Relaxed structures: I4/mmm Gd2BiO2(001) on Fm-3m RbF(100)

1 cell of Gd2BiO2(001) on 1 of RbF(100), with [100] along [011]; the film is strained by +1.8% and +1.8% in the plane and −0.8% along its normal. The learned potential PET-MAD placed the film on the substrate, for up to three pairs of terminations. DFT then relaxed up to 6 Å on each side of the interface, with the rest of the substrate held and the rest of the film rigid, and the same atoms of each slab alone.

The interface (2 Bi, 7 F, 4 Gd, 4 O and 7 Rb atoms), relaxed in r2SCAN+rVV10:
24
Lattice="3.9514 0 0 0 3.9514 0 0 0 44.8" pbc="T T F"
Rb 0 0.001 7.207
F 1.975 1.975 7.26
F 0.001 0.005 9.981
Rb 1.985 1.984 10.011
Rb 0 0 12.807
F 1.976 1.976 12.807
F 0 0 15.601
Rb 1.976 1.976 15.601
Rb 0 0 18.395
F 1.976 1.976 18.395
Rb 1.987 1.98 21.125
F 0.011 0.005 21.26
Rb 0.022 0.01 24.211
F 2 1.987 25.127
Gd 2.003 1.989 27.408
O 2.004 0.013 28.305
O 0.028 1.989 28.305
Gd 0.028 0.013 29.596
Bi 2.003 1.989 31.515
Gd 0.016 0.015 33.698
O 1.993 0.013 34.754
O 0.018 1.99 34.753
Gd 1.991 1.989 35.822
Bi 0.019 0.011 38.272

The strained slab of I4/mmm Gd2BiO2(001) alone (2 Bi, 4 Gd and 4 O atoms), relaxed in r2SCAN+rVV10:
10
Lattice="3.9514 0 0 0 3.9514 0 0 0 24" pbc="T T F"
Gd 2.025 1.997 6.532
O 2.026 0.021 7.458
O 0.05 1.997 7.457
Gd 0.05 0.021 8.722
Bi 2.026 1.996 10.687
Gd 0.038 0.022 12.869
O 2.015 0.02 13.925
O 0.041 1.997 13.924
Gd 2.013 1.996 14.993
Bi 0.041 0.018 17.443

The interface (2 Bi, 7 F, 4 Gd, 4 O and 7 Rb atoms), relaxed in r2SCAN+rVV10:
24
Lattice="3.9514 0 0 0 3.9514 0 0 0 44.8" pbc="T T F"
Rb 0 0.001 6.623
F 1.975 1.975 6.676
F 0.001 0.005 9.397
Rb 1.985 1.984 9.428
Rb 0 0 12.223
F 1.976 1.976 12.223
F 0 0 15.017
Rb 1.976 1.976 15.017
Rb 0 0 17.811
F 1.976 1.976 17.811
Rb 1.984 1.927 20.603
F 0.009 3.903 20.612
F 2.009 1.891 23.371
Rb 0.036 3.864 23.377
Bi 3.523 0.363 27.256
Gd 1.587 2.3 29.783
O 1.585 0.326 30.876
O 3.561 2.302 30.876
Gd 3.561 0.325 31.974
Bi 1.588 2.298 34.134
Gd 3.559 0.325 36.149
O 1.587 0.324 37.366
O 3.561 2.301 37.369
Gd 1.586 2.301 38.266

The strained slab of I4/mmm Gd2BiO2(001) alone (2 Bi, 4 Gd and 4 O atoms), relaxed in r2SCAN+rVV10:
10
Lattice="3.9514 0 0 0 3.9514 0 0 0 24" pbc="T T F"
Bi 3.598 0.277 6.434
Gd 1.621 2.254 8.958
O 1.622 0.278 10.054
O 3.597 2.254 10.055
Gd 3.597 0.278 11.148
Bi 1.623 2.253 13.309
Gd 3.594 0.28 15.324
O 1.623 0.279 16.54
O 3.597 2.256 16.543
Gd 1.621 2.257 17.441
